Relaxed structures: Cmc21 Rb2Se3(010) on Pnma GeSe(001)

2 cells of Rb2Se3(010) on 3 of GeSe(001), with [101] along [100]; the film is strained by +2.4% and −1.8% in the plane and +0.0% along its normal. The learned potential PET-MAD placed the film on the substrate, for up to three pairs of terminations. DFT then relaxed up to 6 Å on each side of the interface, with the rest of the substrate held and the rest of the film rigid, and the same atoms of each slab alone.

The interface (60 Ge, 40 Rb and 120 Se atoms), relaxed in r2SCAN+rVV10:
220
Lattice="0 10.9043 0 -11.3563 0 0 0 0 64" pbc="T T F"
Ge -8.517 0.512 7.036
Ge -4.731 0.512 7.036
Ge -0.946 0.512 7.036
Se -8.52 9.196 8.316
Se -4.735 9.196 8.316
Se -0.949 9.196 8.316
Se -10.409 1.534 8.396
Se -6.623 1.534 8.396
Se -2.838 1.534 8.396
Ge -10.413 4.102 8.861
Ge -6.627 4.102 8.861
Ge -2.842 4.102 8.861
Ge -10.414 9.579 9.996
Ge -6.628 9.579 9.996
Ge -2.843 9.579 9.996
Se -8.52 3.809 10.529
Se -4.735 3.809 10.529
Se -0.949 3.809 10.529
Se -10.409 7.088 10.61
Se -6.623 7.088 10.61
Se -2.838 7.088 10.61
Ge -8.517 1.29 11.181
Ge -4.731 1.29 11.181
Ge -0.946 1.29 11.181
Ge -8.515 6.818 12.306
Ge -4.73 6.818 12.306
Ge -0.944 6.818 12.306
Se -10.41 1.612 12.867
Se -6.625 1.612 12.867
Se -2.839 1.612 12.867
Se -8.517 9.292 12.971
Se -4.732 9.292 12.971
Se -0.946 9.292 12.971
Ge -10.41 4.108 13.45
Ge -6.625 4.108 13.45
Ge -2.839 4.108 13.45
Ge -10.41 9.56 14.673
Ge -6.625 9.56 14.673
Ge -2.839 9.56 14.673
Se -8.517 3.84 15.153
Se -4.732 3.84 15.153
Se -0.946 3.84 15.153
Se -10.41 7.064 15.256
Se -6.625 7.064 15.256
Se -2.839 7.064 15.256
Ge -8.517 1.344 15.736
Ge -4.732 1.344 15.736
Ge -0.946 1.344 15.736
Ge -8.517 6.796 16.959
Ge -4.732 6.796 16.959
Ge -0.946 6.796 16.959
Se -10.41 1.612 17.439
Se -6.625 1.612 17.439
Se -2.839 1.612 17.439
Se -8.517 9.292 17.542
Se -4.732 9.292 17.542
Se -0.946 9.292 17.542
Ge -10.41 4.108 18.022
Ge -6.625 4.108 18.022
Ge -2.839 4.108 18.022
Ge -10.41 9.56 19.244
Ge -6.625 9.56 19.244
Ge -2.839 9.56 19.244
Se -8.517 3.84 19.724
Se -4.732 3.84 19.724
Se -0.946 3.84 19.724
Se -10.41 7.064 19.827
Se -6.625 7.064 19.827
Se -2.839 7.064 19.827
Ge -8.517 1.344 20.307
Ge -4.732 1.344 20.307
Ge -0.946 1.344 20.307
Ge -8.517 6.796 21.53
Ge -4.732 6.796 21.53
Ge -0.946 6.796 21.53
Se -10.41 1.612 22.01
Se -6.625 1.612 22.01
Se -2.839 1.612 22.01
Se -8.517 9.292 22.113
Se -4.732 9.292 22.113
Se -0.946 9.292 22.113
Ge -10.41 4.108 22.593
Ge -6.625 4.108 22.593
Ge -2.839 4.108 22.593
Ge -10.41 9.56 23.815
Ge -6.625 9.56 23.815
Ge -2.839 9.56 23.815
Se -8.517 3.84 24.295
Se -4.732 3.84 24.295
Se -0.946 3.84 24.295
Se -10.401 7.068 24.413
Se -6.633 7.072 24.437
Se -2.835 7.064 24.393
Ge -8.524 1.348 24.93
Ge -4.736 1.353 24.916
Ge -0.928 1.352 24.914
Ge -8.519 6.728 26.136
Ge -0.945 6.73 26.077
Ge -4.723 6.765 26.103
Se -10.421 1.633 26.626
Se -6.62 1.599 26.616
Se -2.822 1.617 26.627
Se -4.72 9.315 26.647
Se -8.531 9.29 26.749
Se -0.945 9.29 26.661
Ge -6.742 4.075 27.232
Ge -2.806 4.102 27.159
Ge -10.307 4.12 27.297
Ge -2.845 9.582 28.307
Ge -6.58 9.496 28.41
Ge -10.448 9.555 28.363
Se -6.636 6.982 28.742
Se -4.731 3.683 28.796
Se -2.822 6.984 28.827
Se -0.922 3.715 28.901
Se -10.45 7.026 28.931
Se -8.509 3.635 28.98
Ge -4.733 5.873 29.996
Ge -0.943 5.856 30.267
Ge -8.559 6.337 30.541
Rb -10.613 2.422 31.641
Rb -4.622 8.454 31.931
Rb -0.311 9.1 31.893
Rb -6.221 3.609 32.014
Se -8.16 8.271 32.423
Se -2.598 3.285 32.566
Se -10.678 5.78 32.598
Se -5.226 0.595 32.853
Se -2.89 0.989 33.131
Se -8.415 6.133 33.502
Se -8.594 0.81 34.004
Se -2.933 6.212 34.004
Se -10.907 0.388 34.451
Se -5.24 5.95 34.558
Se -2.449 8.513 34.568
Se -8.251 3.054 34.708
Rb -0.412 3.748 35.212
Rb -6.052 9.269 35.267
Rb -4.721 2.665 35.508
Rb -10.477 8.036 35.539
Rb -7.625 5.305 37.154
Rb -1.947 10.757 37.154
Rb -8.869 1.053 37.383
Rb -3.191 6.505 37.383
Se -5.395 0.341 38.089
Se -2.379 3.16 38.071
Se -11.073 5.793 38.089
Se -8.057 8.612 38.071
Se -0.073 3.487 38.608
Se -5.751 8.939 38.608
Se -5.755 3.487 39.432
Se -0.077 8.939 39.432
Se -11.073 0.339 39.953
Se -8.063 3.156 39.967
Se -5.395 5.791 39.953
Se -2.385 8.608 39.967
Rb -3.189 1.054 40.657
Rb -8.867 6.507 40.657
Rb -1.946 5.302 40.883
Rb -7.625 10.754 40.883
Rb -10.465 2.579 42.561
Rb -4.787 8.031 42.561
Rb -6.03 3.779 42.791
Rb -0.352 9.231 42.791
Se -5.218 0.434 43.478
Se -2.556 3.067 43.496
Se -10.896 5.886 43.478
Se -8.234 8.519 43.496
Se -2.912 0.761 44.015
Se -8.59 6.213 44.015
Se -8.595 0.761 44.839
Se -2.916 6.213 44.839
Se -10.902 0.43 45.374
Se -8.234 3.065 45.36
Se -5.224 5.882 45.374
Se -2.556 8.517 45.36
Rb -0.35 3.78 46.064
Rb -6.028 9.233 46.064
Rb -4.785 2.576 46.291
Rb -10.464 8.028 46.291
Rb -7.625 5.305 47.968
Rb -1.947 10.757 47.968
Rb -8.869 1.053 48.198
Rb -3.191 6.505 48.198
Se -5.395 0.341 48.903
Se -2.379 3.16 48.885
Se -11.073 5.793 48.903
Se -8.057 8.612 48.885
Se -0.073 3.487 49.422
Se -5.751 8.939 49.422
Se -5.755 3.487 50.246
Se -0.077 8.939 50.246
Se -11.073 0.339 50.767
Se -8.063 3.156 50.781
Se -5.395 5.791 50.767
Se -2.385 8.608 50.781
Rb -3.189 1.054 51.471
Rb -8.867 6.507 51.471
Rb -1.946 5.302 51.697
Rb -7.625 10.754 51.697
Rb -10.432 2.556 53.355
Rb -4.754 8.008 53.355
Rb -6.058 3.815 53.571
Rb -0.38 9.268 53.571
Se -5.244 0.428 54.313
Se -10.922 5.88 54.313
Se -2.54 3.07 54.357
Se -8.218 8.522 54.357
Se -2.93 0.757 54.854
Se -8.608 6.209 54.854
Se -8.605 0.793 55.73
Se -2.927 6.245 55.73
Se -10.921 0.444 56.196
Se -8.222 3.098 56.217
Se -5.242 5.896 56.196
Se -2.544 8.55 56.217
Rb -0.207 3.67 56.823
Rb -5.885 9.122 56.823
Rb -4.915 2.681 56.926
Rb -10.594 8.133 56.926

The strained slab of Cmc21 Rb2Se3(010) alone (40 Rb and 60 Se atoms), relaxed in r2SCAN+rVV10:
100
Lattice="0 10.9043 0 -11.3563 0 0 0 0 38.4" pbc="T T F"
Rb -10.584 2.679 6.701
Rb -4.909 8.133 6.702
Rb -5.869 3.657 6.807
Rb -0.193 9.105 6.798
Se -5.205 0.444 7.444
Se -2.524 3.109 7.409
Se -10.882 5.892 7.445
Se -8.204 8.563 7.409
Se -2.889 0.804 7.903
Se -8.568 6.258 7.902
Se -8.587 0.752 8.774
Se -2.904 6.208 8.773
Se -10.905 0.422 9.299
Se -8.2 3.068 9.27
Se -5.221 5.878 9.304
Se -2.518 8.524 9.263
Rb -0.356 3.801 10.059
Rb -6.033 9.258 10.058
Rb -4.729 2.562 10.276
Rb -10.406 8.012 10.278
Rb -7.608 5.298 11.928
Rb -1.93 10.75 11.928
Rb -8.851 1.046 12.157
Rb -3.173 6.498 12.157
Se -2.361 3.153 12.844
Se -8.04 8.605 12.844
Se -5.378 0.334 12.862
Se -11.056 5.786 12.862
Se -0.055 3.48 13.382
Se -5.734 8.932 13.382
Se -5.738 3.48 14.205
Se -0.06 8.932 14.205
Se -11.055 0.332 14.726
Se -8.045 3.149 14.74
Se -5.377 5.784 14.726
Se -2.367 8.601 14.74
Rb -3.171 1.047 15.43
Rb -8.849 6.5 15.43
Rb -1.929 5.295 15.657
Rb -7.607 10.747 15.657
Rb -10.447 2.572 17.335
Rb -4.769 8.024 17.335
Rb -6.012 3.772 17.564
Rb -0.334 9.224 17.564
Se -5.2 0.427 18.251
Se -2.539 3.06 18.269
Se -10.879 5.879 18.251
Se -8.217 8.512 18.269
Se -2.895 0.754 18.789
Se -8.573 6.206 18.789
Se -8.577 0.754 19.613
Se -2.899 6.206 19.613
Se -10.884 0.423 20.147
Se -8.216 3.058 20.134
Se -5.206 5.875 20.147
Se -2.538 8.51 20.134
Rb -0.332 3.774 20.837
Rb -6.01 9.226 20.837
Rb -4.768 2.569 21.064
Rb -10.446 8.021 21.064
Rb -7.608 5.298 22.742
Rb -1.93 10.75 22.742
Rb -8.851 1.046 22.971
Rb -3.173 6.498 22.971
Se -5.378 0.334 23.676
Se -2.361 3.153 23.658
Se -11.056 5.786 23.676
Se -8.04 8.605 23.658
Se -0.055 3.48 24.196
Se -5.734 8.932 24.196
Se -5.738 3.48 25.02
Se -0.06 8.932 25.02
Se -11.055 0.332 25.541
Se -5.377 5.784 25.541
Se -8.045 3.149 25.554
Se -2.367 8.601 25.554
Rb -3.171 1.047 26.244
Rb -8.849 6.5 26.244
Rb -1.929 5.295 26.471
Rb -7.607 10.747 26.471
Rb -10.414 2.549 28.129
Rb -4.736 8.001 28.129
Rb -6.04 3.808 28.345
Rb -0.362 9.261 28.345
Se -5.226 0.421 29.086
Se -2.522 3.063 29.13
Se -10.904 5.873 29.086
Se -8.201 8.515 29.13
Se -2.912 0.75 29.627
Se -8.591 6.202 29.627
Se -8.588 0.786 30.503
Se -2.91 6.238 30.503
Se -10.903 0.437 30.969
Se -8.205 3.091 30.991
Se -5.225 5.889 30.969
Se -2.526 8.543 30.991
Rb -0.189 3.663 31.596
Rb -5.867 9.116 31.596
Rb -4.898 2.674 31.699
Rb -10.576 8.126 31.699
